Relaxed structures: Cd0.0625Mg0.9375Se/AlAs0.125P0.25Sb0.625 on Cd0.0625Mg0.9375Se(110)

Each layer is strained to the substrate's lattice, and an alloy is one quasirandom cell.

Bulk AlAs0.125P0.25Sb0.625, strained in its (110) plane (16 Al, 2 As, 4 P and 10 Sb atoms), relaxed in r2SCAN+rVV10:
32
Lattice="8.4075 0 0 0 11.89 0 0 0 8.3605" pbc="T T T"
Sb 2.097 4.398 1.091
P 6.315 4.375 1.113
Al 4.384 5.811 1.075
Al 8.232 5.82 1.068
As 2.093 10.503 1.093
P 6.313 10.481 1.084
Al 4.264 11.781 1.145
Al 8.344 11.819 1.18
Al 6.349 2.84 2.997
Al 2.102 8.976 3.006
As 4.257 1.42 3.088
P 8.343 1.409 3.084
Al 2.047 2.678 3.113
Sb 4.268 7.504 3.086
Sb 8.345 7.504 3.087
Al 6.307 9.173 3.127
Al 8.241 0.029 5.065
Al 4.374 11.882 5.108
Sb 2.093 4.385 5.161
Sb 6.312 4.388 5.19
Al 4.211 5.975 5.208
Al 8.399 5.986 5.216
Sb 2.095 10.471 5.195
P 6.317 10.482 5.176
Sb 4.269 1.412 7.344
Sb 8.345 1.41 7.34
Al 2.101 2.889 7.312
Al 6.314 9.218 7.318
Sb 4.263 7.504 7.372
Sb 8.348 7.506 7.373
Al 6.31 3.064 7.486
Al 2.096 9.036 7.461

A superlattice of the two layers (32 Al, 4 As, 2 Cd, 30 Mg, 8 P, 20 Sb and 32 Se atoms), relaxed in r2SCAN:
128
Lattice="8.4075 0 0 0 11.89 0 0 0 33.5194" pbc="T T T"
Se 6.27 10.239 0.992
Cd -0.001 11.845 1.032
Se 2.107 4.349 1.097
Se 6.303 4.356 1.13
Mg 4.213 5.881 1.121
Mg 8.4 5.868 1.13
Se 2.137 10.234 1.118
Mg 4.208 11.749 1.169
Mg 6.31 8.746 3.129
Mg 2.109 2.812 3.202
Mg 6.301 2.802 3.218
Mg 2.1 8.731 3.215
Se 4.203 1.335 3.266
Se 0.004 1.374 3.294
Se 4.209 7.279 3.262
Se 8.405 7.274 3.268
Se 2.109 4.314 5.288
Se 6.301 4.305 5.306
Mg 4.209 5.786 5.338
Mg 8.404 5.778 5.345
Se 2.104 10.24 5.301
Se 6.305 10.23 5.253
Mg 4.208 11.719 5.339
Mg 8.405 11.711 5.321
Se 4.207 1.322 7.428
Se 8.406 1.363 7.371
Mg 2.114 2.816 7.377
Mg 6.296 2.821 7.405
Se 4.208 7.268 7.424
Se 8.405 7.276 7.426
Mg 2.106 8.746 7.396
Mg 6.303 8.755 7.372
Se 2.103 4.3 9.47
Se 6.306 4.29 9.514
Mg 4.207 5.781 9.518
Mg 8.405 5.78 9.514
Se 2.159 10.197 9.51
Se 6.25 10.187 9.508
Mg 4.208 11.734 9.526
Cd 8.405 11.73 9.541
Se 4.203 1.316 11.632
Mg 2.113 2.817 11.558
Mg 6.295 2.814 11.619
Se 0.002 7.267 11.609
Se 4.203 7.257 11.621
Mg 2.106 8.738 11.615
Mg 6.303 8.733 11.627
Se 0.003 1.36 11.717
Se 2.106 4.315 13.625
Se 6.302 4.311 13.7
Mg 4.211 5.792 13.719
Mg 8.401 5.785 13.7
Se 2.102 10.213 13.712
Se 6.305 10.204 13.732
Mg 4.216 11.678 13.706
Mg 8.395 11.675 13.749
Mg 2.102 2.75 15.662
Se 4.257 1.314 15.797
Se 8.352 1.323 15.836
Se 4.254 7.323 15.815
Se 8.357 7.324 15.791
Mg 6.303 2.928 15.863
Mg 2.098 8.84 15.914
Mg 6.308 8.949 16.004
Sb 2.096 4.474 17.783
P 6.317 4.5 17.838
Al 4.362 5.88 17.82
Al 8.255 5.896 17.8
As 2.091 10.642 17.801
Al 4.251 0.019 17.906
P 6.313 10.646 17.934
Al 8.356 0.056 17.957
Al 6.35 3.024 19.74
Al 2.102 9.163 19.74
As 4.254 1.594 19.807
P 8.346 1.582 19.815
Sb 4.266 7.669 19.769
Sb 8.345 7.669 19.764
Al 2.046 2.853 19.863
Al 6.306 9.351 19.933
Al 4.37 0.157 21.833
Al 8.245 0.191 21.796
Sb 2.093 4.55 21.917
Sb 6.311 4.558 21.934
Al 4.207 6.141 21.905
Al 8.402 6.154 21.912
Sb 2.095 10.628 21.943
P 6.316 10.648 21.962
Sb 4.265 1.582 24.072
Sb 8.348 1.582 24.065
Al 2.102 3.065 24.078
Sb 4.261 7.66 24.082
Sb 8.349 7.662 24.087
Al 6.312 9.375 24.075
Al 6.309 3.231 24.225
Al 2.096 9.192 24.203
Al 4.261 0.056 26.234
P 6.315 4.542 26.21
Sb 2.096 4.565 26.229
Al 4.383 5.977 26.157
Al 8.231 5.988 26.156
P 6.313 10.647 26.18
As 2.092 10.661 26.193
Al 8.346 0.093 26.257
Al 6.349 3.005 28.092
Al 2.099 9.135 28.108
As 4.258 1.585 28.177
P 8.342 1.574 28.157
Al 2.047 2.835 28.249
Sb 4.27 7.668 28.17
Sb 8.34 7.66 28.188
Al 6.307 9.342 28.213
Al 8.252 0.206 30.133
Al 4.36 0.187 30.214
Sb 2.096 4.537 30.319
Sb 6.31 4.548 30.288
Al 4.203 6.122 30.283
Al 8.406 6.137 30.324
Sb 2.096 10.653 30.287
P 6.312 10.666 30.25
Al 6.304 9.212 32.227
Sb 8.385 1.603 32.384
Al 2.105 9.092 32.446
Sb 4.23 1.52 32.5
Al 2.133 3.079 32.505
Al 6.277 3.123 32.521
Sb 4.244 7.591 32.459
Sb 8.367 7.607 32.496
